Relaxed structures from a DFT study of the N vacancy at the threading mixed (a+c) dislocation in AlN (P63mc)

They can include metastable forms and reference structures, such as a clean host or a free molecule. Learned potentials proposed many of the starting structures, and made any amorphous part.

The defect in the dipole's cell (Al336N335, charge -1), relaxed in r2SCAN:
671
Lattice="18.421 -18.8895 1.8583 18.7425 18.8895 -2.6399 0 0 9.9566" pbc="T T T"
N 16.706 11.735 -1.484
N 22.891 11.659 -1.545
Al 27.517 7.247 -1.377
N 19.826 11.699 -1.432
N 15.274 14.497 -1.397
Al 25.946 9.861 -1.26
N 18.445 14.422 -1.262
N 21.54 14.379 -1.285
Al 13.502 9.93 -1.15
Al 24.462 7.205 -1.069
Al 26.129 4.568 -1.031
Al 15.121 7.197 -0.997
Al 22.883 9.873 -0.996
Al 24.456 12.525 -1.017
Al 15.131 12.651 -0.959
N 20.374 17.101 -0.982
N 17.301 17.158 -0.977
Al 18.275 7.212 -0.883
Al 21.388 7.201 -0.905
Al 16.659 9.916 -0.947
Al 19.792 9.896 -0.894
Al 27.948 1.995 -0.759
Al 16.852 4.514 -0.792
Al 19.984 4.518 -0.762
Al 23.074 4.517 -0.833
Al 18.29 12.603 -0.806
Al 21.399 12.572 -0.826
Al 34.419 1.032 -0.656
Al 24.87 1.846 -0.654
Al 18.699 1.822 -0.568
Al 21.791 1.82 -0.59
Al 16.925 15.343 -0.626
Al 20.045 15.287 -0.587
Al 29.619 -0.601 -0.531
Al 31.145 1.597 -0.532
Al 23.611 -0.88 -0.369
Al 26.691 -0.817 -0.389
N 31.908 4.861 -0.365
Al 18.885 18.016 -0.285
Al 25.482 -3.572 -0.095
Al 9.432 0.452 -0.062
Al 33.346 3.756 -0.138
N 30.401 -4.311 -0.014
N 7.083 4.406 -0.009
Al 6.534 0.776 0.057
Al 3.467 0.869 0.059
Al 27.197 -6.256 0.201
Al 13.183 -3.668 0.243
Al 28.686 -3.442 0.153
N 28.921 4.8 0.347
N 8.833 7.084 0.312
Al 5.412 3.534 0.391
Al 30.514 3.88 0.476
N 10.372 4.259 0.489
N 27.437 7.306 0.503
N 10.408 9.892 0.468
Al 30.358 -6.146 0.552
N 8.709 -4.655 0.636
Al 8.61 3.427 0.607
N 25.893 9.905 0.625
Al 11.768 -6.352 0.715
Al 7.188 6.198 0.708
N 11.969 7.1 0.661
N 7.171 -7.27 0.797
N 24.428 7.217 0.818
N 13.525 9.924 0.767
N 26.073 4.566 0.85
Al 29.027 6.481 0.939
N 15.136 7.181 0.916
N 22.855 9.892 0.896
N 24.404 12.571 0.871
Al 10.257 -8.994 0.987
Al 10.264 -3.866 0.999
N 32.684 -1.606 0.954
N 13.687 4.404 0.972
N 18.283 7.203 1.021
N 21.382 7.2 0.991
N 16.67 9.913 0.96
N 19.785 9.903 1.007
N 15.156 12.65 0.951
Al 32.201 -3.413 1.081
N 28.013 1.99 1.126
N 16.871 4.491 1.116
N 19.996 4.503 1.139
N 23.071 4.506 1.061
Al 10.362 6.113 1.051
Al 27.471 9.047 1.062
N 18.282 12.619 1.098
N 21.368 12.599 1.071
Al 8.739 -6.402 1.209
N 5.808 -4.571 1.167
N 34.503 1.041 1.245
N 24.907 1.82 1.241
Al 11.941 8.958 1.202
N 29.649 -0.958 1.254
N 31.468 1.206 1.343
N 12.505 1.609 1.339
N 15.617 1.763 1.324
N 18.72 1.801 1.334
N 21.815 1.801 1.311
Al 26.003 6.355 1.322
N 20.002 15.321 1.315
N 16.896 15.36 1.281
Al 27.673 3.794 1.401
Al 13.564 6.251 1.424
Al 24.416 8.99 1.381
Al 13.52 11.766 1.355
N 7.785 -1.963 1.504
N 20.544 -0.905 1.545
N 23.629 -0.903 1.53
N 26.706 -0.856 1.508
Al 15.083 9.012 1.46
Al 22.905 11.656 1.543
N 4.711 -1.834 1.604
N 11.323 -1.322 1.643
N 14.363 -0.988 1.644
N 17.454 -0.912 1.58
Al 34.265 -0.781 1.611
Al 12.168 3.436 1.551
Al 16.728 6.31 1.602
Al 19.857 6.309 1.64
Al 22.949 6.304 1.554
Al 18.229 9.008 1.582
Al 21.34 8.99 1.558
Al 16.692 11.716 1.584
Al 19.823 11.689 1.647
N 18.841 18.054 1.615
N 22.305 -14.392 1.713
N 19.186 -14.335 1.723
Al 7.368 -3.744 1.731
N 22.359 -3.618 1.748
Al 15.336 3.582 1.725
Al 24.65 3.628 1.652
N 33.349 3.771 1.737
Al 15.258 14.436 1.658
N 19.259 -3.605 1.767
N 25.492 -3.606 1.815
Al 31.28 -0.563 1.794
N 9.408 0.484 1.8
Al 18.472 3.614 1.784
Al 21.577 3.61 1.762
Al 18.423 14.396 1.811
Al 21.525 14.36 1.797
Al 18.797 -17.969 1.935
N 16.135 -14.246 1.874
N 20.925 -11.685 1.876
N 24.072 -11.746 1.938
N 22.55 -9.022 1.945
N 20.948 -6.312 1.888
N 24.071 -6.329 1.931
N 16.186 -3.62 1.875
N 6.545 0.818 1.948
Al 23.411 0.916 1.949
Al 26.555 0.992 1.864
N 17.833 -11.629 1.969
N 19.435 -8.982 1.965
N 17.856 -6.289 1.97
Al 4.374 -3.643 1.978
Al 14.135 0.839 2.02
N 3.493 0.898 1.959
Al 17.214 0.903 2.001
Al 20.307 0.909 1.986
Al 29.779 1.861 1.986
Al 33.024 1.97 2.014
N 25.691 -9.048 2.068
N 16.359 -8.943 2.133
N 27.21 -6.305 2.11
N 13.158 -3.742 2.11
N 28.664 -3.588 2.063
Al 17.267 17.127 2.099
Al 20.342 17.076 2.093
Al 20.705 -15.297 2.211
N 14.788 -11.535 2.236
N 14.789 -6.315 2.192
Al 19.037 -1.794 2.221
Al 22.126 -1.798 2.197
Al 25.226 -1.765 2.202
Al 28.312 -1.717 2.201
Al 11.169 0.526 2.187
Al 17.627 -15.248 2.286
Al 15.961 -1.813 2.293
Al 9.486 -1.494 2.344
Al 6.329 -1.018 2.282
Al 3.223 -0.924 2.331
N 5.436 3.57 2.299
Al 19.36 -12.578 2.449
Al 22.461 -12.622 2.428
Al 20.829 -4.502 2.39
Al 23.949 -4.5 2.414
Al 12.906 -1.954 2.404
N 30.37 3.681 2.373
Al 20.981 -9.902 2.518
N 13.276 -8.928 2.453
Al 19.413 -7.191 2.533
Al 22.512 -7.213 2.506
N 30.407 -6.174 2.472
Al 17.754 -4.491 2.465
N 8.623 3.431 2.497
Al 16.302 -12.515 2.628
Al 17.901 -9.866 2.62
Al 24.1 -9.941 2.566
Al 25.644 -7.218 2.615
N 11.716 -6.313 2.595
Al 27.107 -4.464 2.572
N 7.216 6.217 2.618
N 11.72 -11.518 2.672
Al 16.356 -7.176 2.7
Al 14.727 -4.531 2.663
Al 8.179 1.589 2.655
Al 5.091 1.741 2.657
Al 2.003 1.802 2.655
Al 31.914 4.594 2.731
Al 27.244 -9.962 2.76
N 10.139 -3.639 2.77
N 28.982 6.354 2.826
N 8.85 8.918 2.819
Al 14.852 -9.807 2.882
N 10.2 -8.953 2.868
Al 28.798 -7.143 2.869
N 27.432 8.991 2.946
Al 13.302 -12.385 3.032
Al 13.301 -7.173 3.018
Al 30.403 -4.328 3.047
N 32.156 -3.463 2.964
N 10.418 6.115 2.974
N 8.682 -6.34 3.088
Al 11.703 -4.528 3.108
Al 7.086 4.369 3.053
N 11.974 8.944 3.119
N 25.947 6.316 3.211
Al 11.791 -9.797 3.276
N 27.566 3.685 3.292
N 13.591 6.235 3.335
N 24.379 8.971 3.271
N 13.547 11.766 3.274
N 12.147 3.448 3.443
N 22.907 6.282 3.45
Al 8.803 7.076 3.373
N 15.102 9.006 3.371
N 22.889 11.661 3.434
Al 10.261 -7.216 3.46
N 34.221 -0.755 3.499
N 24.578 3.592 3.546
Al 29.159 4.59 3.518
N 16.724 6.296 3.507
N 19.832 6.292 3.541
N 18.23 9.004 3.486
N 21.32 8.983 3.454
Al 10.379 9.894 3.529
N 16.714 11.722 3.493
N 19.827 11.699 3.547
N 7.271 -3.655 3.598
N 15.313 3.561 3.632
Al 10.421 4.29 3.576
Al 27.508 7.236 3.593
N 15.315 14.452 3.566
N 31.309 -0.535 3.676
N 18.436 3.589 3.688
N 21.525 3.58 3.661
Al 11.951 7.114 3.721
Al 25.944 9.861 3.721
N 18.448 14.425 3.718
N 21.54 14.382 3.693
N 18.836 -17.942 3.839
Al 8.827 -4.607 3.754
N 23.341 0.876 3.85
N 26.432 0.935 3.767
N 29.514 1.292 3.752
Al 13.502 9.926 3.829
Al 7.213 -7.241 3.897
N 4.31 -3.596 3.871
N 14.107 0.805 3.916
N 17.175 0.87 3.901
N 20.256 0.875 3.887
N 33.002 2.06 3.903
Al 26.097 4.579 3.95
Al 24.454 7.209 3.911
Al 32.637 -1.671 3.956
Al 13.665 4.449 4.033
Al 15.121 7.195 3.982
Al 16.662 9.909 4.033
Al 22.881 9.875 3.983
Al 24.455 12.526 3.962
Al 15.145 12.627 4.028
N 20.364 17.105 3.997
N 17.275 17.166 4.005
N 20.728 -15.268 4.115
N 18.992 -1.829 4.12
N 22.08 -1.834 4.099
N 25.173 -1.813 4.106
N 28.247 -1.729 4.09
N 11.15 0.559 4.063
Al 23.063 4.518 4.145
Al 18.274 7.21 4.096
Al 21.384 7.202 4.073
Al 19.791 9.896 4.085
N 17.645 -15.22 4.183
N 15.917 -1.852 4.19
N 9.425 -1.38 4.248
N 6.271 -0.962 4.185
N 3.17 -0.878 4.232
Al 27.894 2.001 4.197
Al 16.851 4.513 4.187
Al 19.98 4.517 4.216
Al 18.292 12.603 4.172
Al 21.398 12.574 4.153
N 19.362 -12.557 4.346
N 22.475 -12.597 4.331
Al 5.819 -4.589 4.265
N 20.796 -4.526 4.291
N 23.927 -4.527 4.323
N 12.884 -2.011 4.284
Al 34.443 0.994 4.334
Al 31.356 1.287 4.304
Al 24.869 1.842 4.307
N 20.975 -9.893 4.418
N 19.385 -7.201 4.43
N 22.501 -7.222 4.411
N 17.708 -4.521 4.359
Al 29.593 -0.53 4.365
Al 12.505 1.676 4.409
Al 15.601 1.794 4.398
Al 18.698 1.821 4.409
Al 21.79 1.818 4.386
Al 16.925 15.338 4.357
Al 20.045 15.289 4.394
N 16.288 -12.503 4.515
N 17.877 -9.862 4.513
N 24.111 -9.934 4.473
N 25.654 -7.226 4.529
N 14.663 -4.569 4.548
N 27.106 -4.48 4.485
N 8.129 1.651 4.547
Al 17.345 -17.032 4.565
N 16.307 -7.197 4.59
Al 7.73 -2.036 4.604
Al 20.524 -0.887 4.622
Al 23.608 -0.882 4.608
Al 26.673 -0.812 4.583
N 1.959 1.843 4.557
N 5.051 1.787 4.558
N 31.829 4.691 4.607
Al 4.677 -1.864 4.681
Al 11.29 -1.205 4.739
Al 14.347 -0.946 4.721
Al 17.438 -0.889 4.658
Al 18.872 18.016 4.697
Al 19.219 -14.369 4.805
Al 22.324 -14.42 4.787
N 14.801 -9.839 4.768
N 28.827 -7.162 4.788
Al 19.246 -3.59 4.846
Al 22.34 -3.6 4.822
Al 33.373 3.729 4.844
N 13.24 -12.483 4.902
N 13.241 -7.211 4.902
Al 25.466 -3.574 4.886
Al 9.432 0.453 4.916
Al 16.17 -14.31 4.95
Al 24.066 -11.755 5.007
Al 20.935 -11.699 4.953
Al 19.441 -8.985 5.046
Al 22.543 -9.02 5.019
Al 20.94 -6.302 4.965
Al 24.054 -6.312 5.003
N 11.617 -4.614 4.977
N 30.4 -4.325 4.951
Al 16.183 -3.597 4.961
Al 6.534 0.778 5.036
Al 3.468 0.869 5.039
N 7.083 4.407 4.969
Al 17.856 -11.655 5.053
Al 25.673 -9.04 5.137
Al 17.857 -6.284 5.055
Al 28.649 -3.491 5.079
N 11.742 -9.853 5.157
Al 16.372 -8.964 5.225
Al 27.188 -6.267 5.183
Al 13.181 -3.671 5.223
Al 14.815 -11.619 5.334
N 10.204 -7.26 5.34
Al 14.805 -6.305 5.289
N 8.833 7.085 5.29
Al 5.412 3.535 5.37
N 29.081 4.551 5.419
N 10.406 9.894 5.445
Al 30.353 -6.161 5.527
N 10.371 4.259 5.467
N 27.471 7.23 5.47
Al 13.314 -8.965 5.551
N 8.709 -4.656 5.615
Al 8.61 3.427 5.586
N 11.969 7.1 5.639
N 25.911 9.878 5.605
Al 11.767 -6.357 5.696
Al 7.188 6.199 5.687
N 13.524 9.925 5.745
Al 11.798 -11.606 5.783
N 7.169 -7.268 5.778
N 32.652 -1.687 5.85
N 26.09 4.546 5.833
N 24.442 7.205 5.8
N 24.411 12.561 5.849
Al 30.684 3.75 5.859
N 13.687 4.404 5.95
Al 29.058 6.361 5.879
N 15.136 7.182 5.895
N 16.67 9.915 5.94
N 22.861 9.887 5.875
N 15.152 12.655 5.938
Al 10.26 -9.005 5.97
Al 10.265 -3.868 5.981
Al 32.2 -3.536 5.978
N 23.071 4.505 6.039
Al 10.362 6.114 6.029
N 18.284 7.203 6
N 21.384 7.199 5.97
Al 27.489 8.996 6.03
N 19.786 9.904 5.985
N 21.37 12.597 6.049
N 5.807 -4.57 6.147
N 27.927 1.893 6.077
N 31.176 1.882 6.117
N 16.87 4.491 6.095
N 19.995 4.504 6.117
N 18.281 12.62 6.075
Al 8.74 -6.405 6.188
N 29.612 -0.648 6.238
N 34.387 1.048 6.244
N 24.883 1.817 6.21
Al 11.94 8.959 6.181
N 12.504 1.609 6.318
N 15.616 1.762 6.302
N 18.717 1.801 6.312
N 21.807 1.801 6.287
Al 26.016 6.334 6.308
Al 13.515 11.768 6.334
N 19.999 15.321 6.295
N 16.882 15.364 6.263
Al 27.655 3.691 6.37
Al 13.564 6.251 6.402
Al 15.082 9.014 6.439
Al 24.422 8.981 6.359
N 17.296 -16.993 6.47
N 7.783 -1.963 6.483
N 20.542 -0.906 6.523
N 23.624 -0.903 6.509
N 26.679 -0.848 6.481
Al 12.168 3.436 6.529
Al 22.952 6.303 6.532
Al 21.342 8.989 6.536
Al 22.908 11.653 6.521
N 4.707 -1.832 6.583
N 11.321 -1.325 6.621
N 14.361 -0.99 6.623
N 17.453 -0.914 6.558
Al 34.215 -0.799 6.58
Al 24.645 3.625 6.63
Al 16.728 6.311 6.58
Al 19.858 6.31 6.619
Al 18.229 9.01 6.561
Al 16.688 11.723 6.565
Al 19.823 11.689 6.625
Al 15.217 14.464 6.637
N 18.846 18.057 6.593
N 22.306 -14.391 6.692
N 19.187 -14.335 6.702
Al 7.369 -3.744 6.709
N 19.258 -3.608 6.745
N 22.359 -3.619 6.727
Al 15.335 3.582 6.704
Al 21.575 3.611 6.741
N 33.354 3.834 6.73
N 16.132 -14.256 6.839
N 25.492 -3.602 6.795
Al 31.245 -1.028 6.847
N 9.407 0.484 6.779
Al 29.524 1.156 6.804
Al 18.471 3.614 6.762
Al 18.414 14.397 6.789
Al 21.524 14.358 6.775
Al 18.804 -17.974 6.919
N 20.925 -11.685 6.854
N 24.073 -11.744 6.917
N 17.829 -11.634 6.945
N 19.433 -8.984 6.942
N 22.55 -9.022 6.923
N 17.852 -6.296 6.949
N 20.947 -6.314 6.866
N 24.071 -6.327 6.908
N 16.184 -3.624 6.854
N 6.542 0.818 6.926
N 3.482 0.899 6.938
Al 23.393 0.916 6.929
Al 26.477 0.979 6.88
N 25.694 -9.041 7.048
Al 4.374 -3.642 6.958
N 28.675 -3.51 6.971
Al 14.134 0.838 6.998
Al 17.212 0.902 6.979
Al 20.302 0.909 6.964
Al 32.908 2.061 7.018
N 16.348 -8.961 7.112
N 27.219 -6.282 7.091
N 13.156 -3.747 7.089
Al 17.275 17.133 7.079
Al 20.344 17.077 7.072
Al 20.706 -15.296 7.19
N 14.766 -11.585 7.213
N 14.784 -6.324 7.172
Al 19.035 -1.796 7.199
Al 22.123 -1.8 7.176
Al 25.213 -1.771 7.19
Al 28.275 -1.669 7.163
Al 11.168 0.526 7.165
Al 17.63 -15.25 7.261
Al 15.959 -1.815 7.272
Al 9.483 -1.49 7.322
Al 6.327 -1.018 7.261
Al 3.218 -0.923 7.31
N 5.434 3.57 7.277
Al 19.36 -12.578 7.426
Al 22.462 -12.62 7.407
N 13.269 -8.951 7.432
N 30.394 -6.177 7.448
Al 17.753 -4.495 7.443
Al 20.829 -4.503 7.369
Al 23.951 -4.501 7.395
Al 12.904 -1.958 7.383
Al 20.981 -9.902 7.496
Al 24.102 -9.937 7.544
Al 19.412 -7.193 7.512
Al 22.513 -7.212 7.485
Al 27.132 -4.427 7.549
N 8.621 3.431 7.475
Al 16.306 -12.526 7.607
Al 17.9 -9.87 7.598
Al 25.65 -7.206 7.594
N 11.715 -6.325 7.574
Al 14.725 -4.537 7.642
Al 8.177 1.589 7.634
Al 5.086 1.741 7.635
Al 1.988 1.803 7.633
N 7.217 6.218 7.596
N 11.725 -11.578 7.651
Al 27.244 -9.961 7.739
Al 16.351 -7.187 7.678
N 10.209 -8.982 7.847
N 10.139 -3.648 7.752
N 32.106 -3.506 7.849
Al 31.905 4.747 7.752
N 28.992 6.388 7.752
N 8.851 8.919 7.798
Al 14.842 -9.838 7.856
Al 28.795 -7.143 7.852
N 27.436 8.99 7.915
Al 13.29 -12.487 7.985
Al 13.299 -7.19 7.996
Al 30.413 -4.338 8.041
Al 7.085 4.369 8.031
N 10.418 6.115 7.952
N 8.686 -6.353 8.065
Al 11.702 -4.539 8.088
N 11.975 8.945 8.097
N 27.606 3.65 8.229
N 25.967 6.308 8.196
N 24.383 8.967 8.248
Al 11.794 -9.843 8.253
N 13.592 6.236 8.313
N 15.101 9.009 8.349
N 13.544 11.77 8.25
Al 10.263 -7.237 8.437
N 12.148 3.448 8.421
N 22.913 6.281 8.427
Al 8.803 7.077 8.351
N 21.322 8.983 8.432
N 34.241 -0.732 8.474
N 24.597 3.592 8.522
Al 29.114 4.67 8.473
N 16.724 6.297 8.486
N 19.834 6.294 8.519
N 18.228 9.008 8.464
Al 10.381 9.896 8.509
N 7.272 -3.66 8.575
N 31.304 -0.573 8.568
N 29.424 1.111 8.643
N 15.314 3.562 8.61
N 21.532 3.582 8.64
Al 10.422 4.291 8.554
Al 8.827 -4.618 8.731
N 18.438 3.59 8.666
Al 11.952 7.115 8.699
N 18.802 -17.939 8.822
N 4.311 -3.6 8.85
N 23.342 0.881 8.831
N 26.431 0.949 8.781
Al 7.221 -7.259 8.872
N 14.108 0.806 8.894
N 17.176 0.871 8.879
N 20.257 0.878 8.866
N 32.939 2.087 8.893
N 28.229 -1.744 9.027
N 11.15 0.559 9.04
Al 13.665 4.449 9.011
N 20.723 -15.268 9.093
N 18.994 -1.826 9.098
N 22.082 -1.832 9.077
N 25.175 -1.809 9.089
Al 32.688 -1.526 9.072
N 17.633 -15.215 9.157
Al 5.822 -4.596 9.242
N 15.918 -1.85 9.168
N 9.426 -1.382 9.225
N 6.273 -0.965 9.163
N 3.172 -0.879 9.21
N 19.364 -12.556 9.323
N 22.476 -12.597 9.309
N 17.712 -4.517 9.336
N 20.8 -4.523 9.269
N 23.935 -4.525 9.302
N 12.885 -2.009 9.261
N 20.978 -9.892 9.396
N 19.389 -7.197 9.408
N 22.504 -7.22 9.389
Al 12.505 1.677 9.387
Al 15.602 1.795 9.376
Al 17.298 -17.026 9.542
N 16.3 -12.484 9.494
N 17.885 -9.854 9.49
N 24.113 -9.932 9.451
N 25.66 -7.221 9.506
N 14.666 -4.564 9.525
N 27.136 -4.463 9.465
N 8.129 1.651 9.525
N 1.957 1.844 9.532
N 5.051 1.786 9.535
N 16.314 -7.186 9.565
Al 7.732 -2.04 9.581
Al 17.439 -0.887 9.635
Al 20.526 -0.885 9.601
N 14.816 -9.808 9.739
Al 4.679 -1.867 9.66
Al 11.292 -1.205 9.716
Al 14.349 -0.945 9.699
Al 19.214 -14.369 9.783
Al 22.322 -14.42 9.765
N 28.832 -7.16 9.77
Al 19.249 -3.587 9.824
Al 22.346 -3.598 9.8
Al 16.179 -14.283 9.947
N 13.267 -12.382 9.856
Al 20.938 -11.699 9.932
N 13.245 -7.201 9.879
Al 20.943 -6.299 9.944
Al 16.186 -3.594 9.938
Al 24.067 -11.755 9.985
Al 17.867 -11.645 10.034
Al 19.446 -8.981 10.024
Al 22.545 -9.019 9.997
Al 17.862 -6.278 10.032
Al 24.058 -6.31 9.981
N 11.62 -4.611 9.956
N 11.744 -9.826 10.131
Al 25.675 -9.037 10.114
Al 16.384 -8.947 10.2
Al 14.839 -11.574 10.309
N 10.203 -7.253 10.316
Al 14.809 -6.299 10.265
Al 13.32 -8.951 10.525
Al 11.801 -11.569 10.75
N 17.288 -16.981 11.436
